Relaxed surfaces of Co2AuGe4 (R-3m)

Miller indices refer to the conventional cell with roughly a = 3.9 Å, c = 26.0 Å. A slab's termination, or an adsorbate's site, needn't be the most stable one. Unless it was free, the lattice is the bulk crystal's, which may come from another functional.

A (10-11) slab (4 Au, 8 Co and 16 Ge atoms), relaxed in r2SCAN:
28
Lattice="3.8116 0 0 -1.9058 8.6179 0 0 0 26.6384" pbc="T T F"
Ge 1.906 1.37 7.439
Ge 0 4.692 7.709
Co 0 2.38 8.166
Au 1.906 8.429 8.543
Co 1.906 5.826 8.713
Ge 1.906 3.494 9.114
Ge 0 6.923 9.564
Ge 0 1.87 10.477
Ge 1.906 5.353 11.029
Co 1.906 2.991 11.475
Au 1.906 0.392 11.692
Co 0 6.438 11.922
Ge 0 4.037 12.372
Ge 1.906 7.554 12.878
Ge 1.906 2.328 13.76
Ge 0 5.845 14.266
Co 0 3.444 14.716
Au 0 0.872 14.946
Co 1.906 6.891 15.163
Ge 1.906 4.529 15.609
Ge 0 8.013 16.162
Ge 0 2.96 17.074
Ge 1.906 6.388 17.525
Co 1.906 4.057 17.925
Au 1.906 1.453 18.096
Co 0 7.502 18.472
Ge 0 5.19 18.93
Ge 1.906 8.513 19.199

A (1 1 -2 12) slab (16 Au, 32 Co and 64 Ge atoms), relaxed in r2SCAN with the first 42 atoms held:
112
Lattice="11.6625 0 0 -2.4915 12.9667 0 0 0 25.5985" pbc="T T F"
Co 10.903 0.974 10.768
Ge 4.489 4.224 10.804
Co 9.657 7.458 10.768
Ge 3.243 10.707 10.804
Ge 1.649 4.799 10.967
Ge 0.403 11.282 10.967
Ge -0.919 5.426 11.377
Ge -2.165 11.909 11.377
Ge 7.903 6 11.539
Ge 6.657 12.484 11.539
Co 2.735 2.766 11.576
Co 1.489 9.25 11.576
Au 6.507 0.13 11.883
Au 5.262 6.613 11.883
Ge 3.866 0.743 12.227
Co 9.034 3.977 12.19
Ge 2.62 7.226 12.227
Co 7.788 10.46 12.19
Ge 1.026 1.318 12.389
Ge -0.22 7.801 12.389
Ge 10.12 1.945 12.799
Ge 8.875 8.428 12.799
Ge 7.28 2.519 12.962
Co 0.866 5.769 12.999
Ge 6.034 9.003 12.962
Co -0.379 12.252 12.999
Au 4.639 3.132 13.305
Au 3.393 9.616 13.305
Co 8.411 0.496 13.612
Ge 1.998 3.745 13.649
Co 7.165 6.979 13.612
Ge 0.752 10.229 13.649
Ge 10.82 4.32 13.811
Ge 9.574 10.803 13.811
Ge 8.252 4.947 14.222
Ge 7.006 11.43 14.222
Co 0.243 2.288 14.421
Ge 5.411 5.522 14.384
Co -1.002 8.771 14.421
Ge 4.165 12.005 14.384
Au 2.77 6.135 14.728
Au 1.524 12.618 14.728
Ge 3.652 2.575 7.11
Ge 0.435 3.201 7.427
Ge -0.873 9.66 7.434
Au 9.491 4.102 7.773
Au 8.244 10.601 7.772
Co 1.783 1.43 7.925
Ge 7.076 4.413 7.928
Ge 3.896 5.082 7.862
Ge 5.815 10.886 7.897
Ge 2.655 11.389 7.92
Co 0.358 7.836 8.008
Ge 0.417 12.365 8.435
Ge 1.62 5.895 8.475
Ge 0.029 0.067 8.73
Co 5.218 3.178 8.698
Ge 10.308 6.515 8.717
Co 3.965 9.704 8.802
Au 9.017 0.545 9.019
Ge 6.357 1.281 9.082
Au 7.707 7.116 9.072
Ge 5.13 7.795 9.08
Co 5.613 5.619 9.222
Co -0.119 4.486 9.279
Co -1.357 10.971 9.283
Co 4.402 12.103 9.258
Ge 2.246 8.282 9.355
Ge 3.532 1.75 9.586
Ge 0.961 2.416 9.932
Ge -0.281 8.909 9.965
Ge 9.813 2.987 10.162
Co 3.325 6.25 10.172
Ge 8.572 9.485 10.17
Co 2.095 12.7 10.179
Au 7.122 3.568 10.496
Au 5.916 10.047 10.48
Ge 1.349 0.282 15.012
Ge 0.107 6.776 15.024
Co 6.567 3.494 15.052
Ge 10.172 0.855 15.239
Ge 8.944 7.325 15.247
Co 5.226 10.057 15.151
Ge 7.574 1.428 15.632
Ge 6.36 7.977 15.641
Ge 3.451 8.465 15.609
Co 8.797 11.778 15.847
Co 10.052 5.274 15.878
Co 4.314 4.087 16.041
Ge 4.85 1.87 16.064
Au 2.21 2.596 16.118
Au 0.909 9.273 16.167
Ge -0.523 3.178 16.458
Co 4.653 6.558 16.458
Ge -1.768 9.689 16.461
Co 3.431 12.798 16.55
Ge 8.306 3.855 16.697
Ge 7.167 10.338 16.707
Co 9.373 1.828 17.245
Co 3.161 10.038 17.224
Ge 2.822 5.253 17.327
Co 8.144 8.272 17.253
Ge 1.519 11.65 17.329
Ge 6.016 4.697 17.389
Au 0.413 5.578 17.417
Ge 5.015 11.192 17.428
Au -0.852 12.18 17.425
Ge 10.748 0.07 17.727
Ge 9.503 6.517 17.753
Ge 7.535 0.685 18.11
Ge 6.31 7.124 18.178
Ge 3.843 8.106 18.182

A (01-18) slab (10 Au, 20 Co and 40 Ge atoms), relaxed in r2SCAN:
70
Lattice="3.8116 0 0 0 24.5392 0 0 0 25.7178" pbc="T T F"
Ge 1.906 1.241 7.522
Au 0 23.927 7.507
Ge 1.906 13.8 7.667
Ge 0 4.039 7.938
Ge 0 16.342 8.042
Ge 1.906 5.618 8.11
Ge 1.906 17.921 8.272
Co 0 1.841 8.703
Co 0 14.105 8.801
Ge 0 8.363 9.029
Au 1.906 22.366 8.972
Ge 0 20.655 9.119
Au 1.906 10.061 9.367
Co 1.906 7.366 9.521
Co 0 5.729 9.75
Co 1.906 19.668 9.689
Ge 0 11.931 9.784
Co 0 18.005 9.894
Ge 0 24.204 10.004
Ge 1.906 1.65 10.262
Ge 1.906 13.951 10.359
Ge 0 3.53 10.55
Ge 0 15.803 10.648
Ge 1.906 5.616 11.184
Co 1.906 11.767 11.305
Ge 1.906 17.896 11.322
Co 1.906 23.974 11.318
Au 0 7.596 11.67
Au 0 19.921 11.751
Co 1.906 3.367 11.962
Co 1.906 15.648 12.071
Ge 1.906 9.522 12.185
Ge 1.906 21.785 12.244
Ge 0 11.539 12.688
Ge 0 23.78 12.77
Ge 1.906 1.188 12.948
Ge 1.906 13.428 13.029
Ge 0 3.183 13.474
Ge 0 15.446 13.532
Co 0 9.32 13.647
Co 0 21.601 13.756
Au 1.906 5.047 13.967
Au 1.906 17.372 14.048
Co 0 0.994 14.4
Ge 0 7.072 14.396
Co 0 13.201 14.413
Ge 0 19.352 14.533
Ge 1.906 9.165 15.07
Ge 1.906 21.438 15.168
Ge 0 11.017 15.359
Ge 0 23.318 15.456
Ge 1.906 0.764 15.714
Co 1.906 6.963 15.824
Ge 1.906 13.037 15.934
Co 0 5.3 16.029
Co 1.906 19.239 15.968
Co 0 17.602 16.197
Au 0 14.906 16.35
Ge 1.906 4.313 16.599
Au 0 2.602 16.746
Ge 1.906 16.605 16.689
Co 1.906 10.863 16.917
Co 1.906 23.127 17.015
Ge 0 7.046 17.446
Ge 0 19.35 17.608
Ge 1.906 8.626 17.675
Ge 1.906 20.928 17.779
Ge 0 11.168 18.05
Au 1.906 1.04 18.211
Ge 0 23.726 18.196

A (0001) slab (2 Au, 4 Co and 8 Ge atoms), relaxed in r2SCAN:
14
Lattice="3.8116 0 0 -1.9058 3.301 0 0 0 29.7939" pbc="T T F"
Ge 0 0 7.238
Co 0 2.201 8.03
Ge 1.906 1.1 8.991
Au 0 2.201 10.623
Ge 0 0 12.248
Co 0 2.201 13.224
Ge 1.906 1.1 14.13
Ge 0 2.201 15.664
Co 1.906 1.1 16.57
Ge 0 0 17.546
Au 1.906 1.1 19.171
Ge 0 2.201 20.803
Co 1.906 1.1 21.764
Ge 0 0 22.556

A (10-14) slab (8 Au, 16 Co and 32 Ge atoms), relaxed in r2SCAN:
56
Lattice="7.6233 0 0 0 9.614 0 0 0 25.959" pbc="T T F"
Ge 1.885 5.896 7.706
Ge 5.738 5.896 7.706
Au 0 0.288 7.863
Ge 0 2.728 8.128
Co 0 7.296 8.311
Co 3.812 7.264 8.319
Ge 3.812 2.708 8.359
Co 1.878 3.839 8.825
Co 5.745 3.839 8.825
Ge 1.97 8.562 8.879
Ge 5.654 8.562 8.879
Ge 0 5.175 9.433
Ge 3.812 5.163 9.412
Au 1.981 1.512 9.991
Au 5.642 1.512 9.991
Ge 0 7.54 10.661
Ge 3.812 7.518 10.689
Ge 1.904 3.951 11.198
Ge 5.719 3.951 11.198
Co 1.907 8.846 11.249
Co 5.716 8.846 11.249
Ge 0 0.619 11.751
Ge 3.812 0.613 11.756
Co 0 5.366 11.795
Co 3.812 5.352 11.783
Ge 1.91 6.655 12.339
Ge 5.714 6.655 12.339
Au 0 3.018 12.959
Au 3.812 3.027 13
Ge 1.902 9.004 13.62
Ge 5.721 9.004 13.62
Co 0 0.693 14.176
Co 3.812 0.678 14.164
Ge 0 5.432 14.203
Ge 3.812 5.426 14.208
Co 1.905 6.813 14.71
Co 5.719 6.813 14.71
Ge 1.907 2.093 14.761
Ge 5.716 2.093 14.761
Ge 0 8.141 15.27
Ge 3.812 8.119 15.298
Au 1.83 4.533 15.968
Au 5.793 4.533 15.968
Ge 0 0.882 16.547
Ge 3.812 0.87 16.526
Co 1.933 2.206 17.134
Co 5.69 2.206 17.134
Ge 1.842 7.097 17.08
Ge 5.781 7.097 17.08
Ge 0 3.337 17.6
Co 0 8.395 17.64
Co 3.812 8.362 17.648
Ge 3.812 3.317 17.831
Au 3.812 5.757 18.096
Ge 1.926 0.148 18.253
Ge 5.697 0.148 18.253

A (2 0 -2 17) slab (10 Au, 20 Co and 40 Ge atoms), relaxed in r2SCAN:
70
Lattice="3.8116 0 0 -1.9058 25.3402 0 0 0 24.9923" pbc="T T F"
Ge 0 3.037 7.096
Co 1.906 4.572 7.134
Ge 0 5.971 7.293
Ge 0 14.811 7.367
Ge 0 12.224 7.849
Ge 0 17.25 7.957
Au 0 9.73 8.105
Co 1.906 13.692 8.16
Co 1.906 18.67 8.192
Ge 0 20.195 8.369
Au 0 23 8.674
Ge 1.906 0.159 8.845
Co 0 1.546 8.921
Ge 1.906 3.004 8.919
Ge 1.906 5.756 9.194
Co 0 7.239 9.309
Ge 1.906 8.629 9.505
Co 0 15.39 9.721
Au 1.906 11.574 9.812
Ge 1.906 16.947 9.842
Ge 1.906 19.743 10.27
Ge 1.906 14.106 10.352
Co 0 21.219 10.522
Ge 1.906 22.63 10.817
Ge 0 2.633 11.004
Co 1.906 4.16 11.025
Au 1.906 25.271 10.963
Ge 0 5.59 11.142
Ge 0 8.249 11.548
Co 1.906 9.712 11.635
Ge 0 11.168 11.779
Ge 0 16.645 11.909
Co 1.906 18.056 11.963
Au 0 14.003 12.103
Ge 0 19.525 12.237
Ge 0 22.141 12.756
Au 1.906 2.322 12.889
Co 1.906 23.609 13.03
Ge 0 25.021 13.083
Ge 1.906 5.157 13.213
Co 0 6.613 13.358
Ge 1.906 8.076 13.444
Ge 1.906 10.735 13.851
Co 0 12.166 13.968
Ge 1.906 13.692 13.989
Au 1.906 16.394 14.029
Ge 1.906 19.035 14.175
Co 0 20.446 14.47
Ge 0 2.219 14.64
Ge 1.906 21.922 14.723
Au 0 4.751 15.18
Ge 1.906 24.718 15.15
Co 1.906 0.935 15.271
Ge 0 7.696 15.487
Co 1.906 9.086 15.684
Ge 0 10.57 15.798
Ge 0 13.322 16.073
Co 1.906 14.779 16.071
Ge 0 16.166 16.147
Au 0 18.665 16.318
Ge 0 21.471 16.624
Co 0 2.633 16.833
Co 1.906 22.995 16.8
Au 1.906 6.595 16.887
Ge 0 24.416 17.035
Ge 1.906 4.101 17.143
Ge 1.906 1.514 17.625
Ge 1.906 10.354 17.699
Co 0 11.753 17.858
Ge 1.906 13.288 17.896

A (2 0 -2 17) slab (15 Au, 30 Co and 60 Ge atoms), relaxed in r2SCAN:
105
Lattice="3.8116 0 0 -1.9058 25.3402 0 0 0 30.5595" pbc="T T F"
Ge 0 3.29 7.065
Co 1.906 4.811 7.131
Ge 0 6.179 7.297
Ge 0 14.721 7.418
Ge 0 12.16 7.858
Au 0 9.679 8.04
Ge 0 17.124 8.066
Co 1.906 13.638 8.208
Co 1.906 18.529 8.254
Ge 0 19.938 8.364
Ge 1.906 0.426 8.708
Co 0 1.797 8.872
Ge 1.906 3.211 8.901
Au 0 23.317 8.959
Ge 1.906 5.878 9.249
Co 0 7.323 9.365
Ge 1.906 8.7 9.54
Au 1.906 11.536 9.827
Co 0 15.326 9.797
Ge 1.906 16.858 9.959
Ge 1.906 19.625 10.322
Ge 1.906 14.051 10.407
Co 0 21.093 10.407
Ge 1.906 22.477 10.561
Au 0 0.055 10.796
Ge 0 2.73 11.031
Co 1.906 4.228 11.062
Ge 0 5.644 11.171
Ge 0 8.276 11.609
Co 1.906 9.714 11.683
Ge 0 11.151 11.805
Ge 0 16.579 12.052
Co 1.906 17.995 12.095
Au 0 13.951 12.153
Ge 0 19.448 12.236
Ge 0 22.108 12.612
Co 1.906 23.555 12.658
Ge 0 25.04 12.718
Au 1.906 2.45 12.982
Ge 1.906 5.159 13.301
Co 0 6.617 13.362
Ge 1.906 8.051 13.49
Ge 1.906 10.701 13.88
Co 0 12.123 13.98
Ge 1.906 13.615 14.027
Au 1.906 16.329 14.152
Ge 1.906 18.977 14.347
Co 0 20.432 14.393
Ge 1.906 21.896 14.457
Ge 1.906 24.604 14.802
Co 1.906 0.708 14.904
Ge 0 2.184 14.965
Au 0 4.873 15.28
Ge 0 7.563 15.594
Co 1.906 9.039 15.655
Ge 0 10.483 15.758
Ge 0 13.191 16.103
Co 1.906 14.655 16.167
Ge 0 16.11 16.213
Au 0 18.758 16.408
Ge 0 21.472 16.532
Co 1.906 22.964 16.58
Ge 0 24.386 16.68
Ge 1.906 1.695 17.07
Co 0 3.13 17.198
Ge 1.906 4.588 17.258
Au 1.906 7.297 17.577
Ge 1.906 10.047 17.841
Co 0 11.532 17.902
Ge 1.906 12.979 17.948
Ge 1.906 15.64 18.323
Au 1.906 21.136 18.407
Co 0 17.092 18.464
Ge 1.906 18.508 18.508
Ge 1.906 23.936 18.754
Co 1.906 0.032 18.876
Ge 0 1.471 18.95
Ge 0 4.102 19.389
Co 1.906 5.519 19.497
Ge 0 7.017 19.528
Au 0 9.692 19.763
Ge 0 12.61 19.999
Co 1.906 13.994 20.153
Ge 0 15.462 20.237
Ge 0 21.036 20.153
Ge 0 18.229 20.6
Au 0 23.551 20.732
Co 1.906 19.761 20.763
Ge 1.906 1.047 21.019
Co 0 2.424 21.195
Ge 1.906 3.869 21.311
Au 1.906 11.77 21.6
Ge 1.906 6.535 21.659
Co 0 7.95 21.688
Ge 1.906 9.32 21.852
Ge 1.906 15.149 22.195
Co 0 16.558 22.306
Co 0 21.449 22.352
Au 0 0.068 22.519
Ge 1.906 17.963 22.494
Ge 1.906 22.927 22.702
Ge 1.906 20.366 23.142
Ge 0 3.568 23.262
Co 1.906 4.935 23.429
Ge 0 6.457 23.495

A (20-25) slab (7 Au, 14 Co and 28 Ge atoms), relaxed in r2SCAN with the first 16 atoms held:
49
Lattice="3.8116 0 0 -1.9058 17.9582 0 0 0 25.1907" pbc="T T F"
Co 0 11.958 11
Co 1.906 15.485 11.021
Ge 0 2.217 11.823
Ge 1.906 5.803 11.825
Au 0 9.485 11.796
Ge 1.906 13.166 11.767
Ge 0 16.753 11.769
Co 1.906 3.484 12.571
Co 0 7.012 12.592
Ge 0 4.693 13.338
Ge 1.906 8.279 13.34
Au 1.906 1.011 13.367
Ge 0 11.702 13.395
Ge 1.906 15.288 13.396
Co 1.906 12.969 14.143
Co 0 16.497 14.163
Ge 1.906 13.074 7.03
Ge 0 9.751 7.332
Co 1.906 10.876 7.89
Co 0 14.369 7.856
Ge 0 12.131 8.627
Ge 1.906 15.548 8.641
Ge 0 4.656 8.652
Ge 1.906 1.362 8.814
Au 1.906 8.428 8.772
Co 0 2.44 9.453
Co 1.906 5.945 9.47
Ge 0 7.186 10.147
Au 1.906 17.892 10.105
Ge 1.906 3.683 10.21
Ge 0 14.294 10.219
Ge 1.906 10.724 10.25
Au 1.906 10.459 14.88
Ge 0 14.198 14.895
Ge 1.906 17.732 14.915
Ge 1.906 3.243 15.019
Ge 0 6.772 14.951
Co 0 4.507 15.683
Co 1.906 7.985 15.687
Au 0 2.04 16.405
Ge 1.906 5.781 16.49
Ge 0 9.043 16.504
Ge 1.906 12.941 16.528
Ge 0 16.324 16.545
Au 0 11.381 17.298
Co 0 14.072 17.287
Co 1.906 17.564 17.281
Ge 1.906 0.732 17.863
Ge 1.906 15.361 18.118
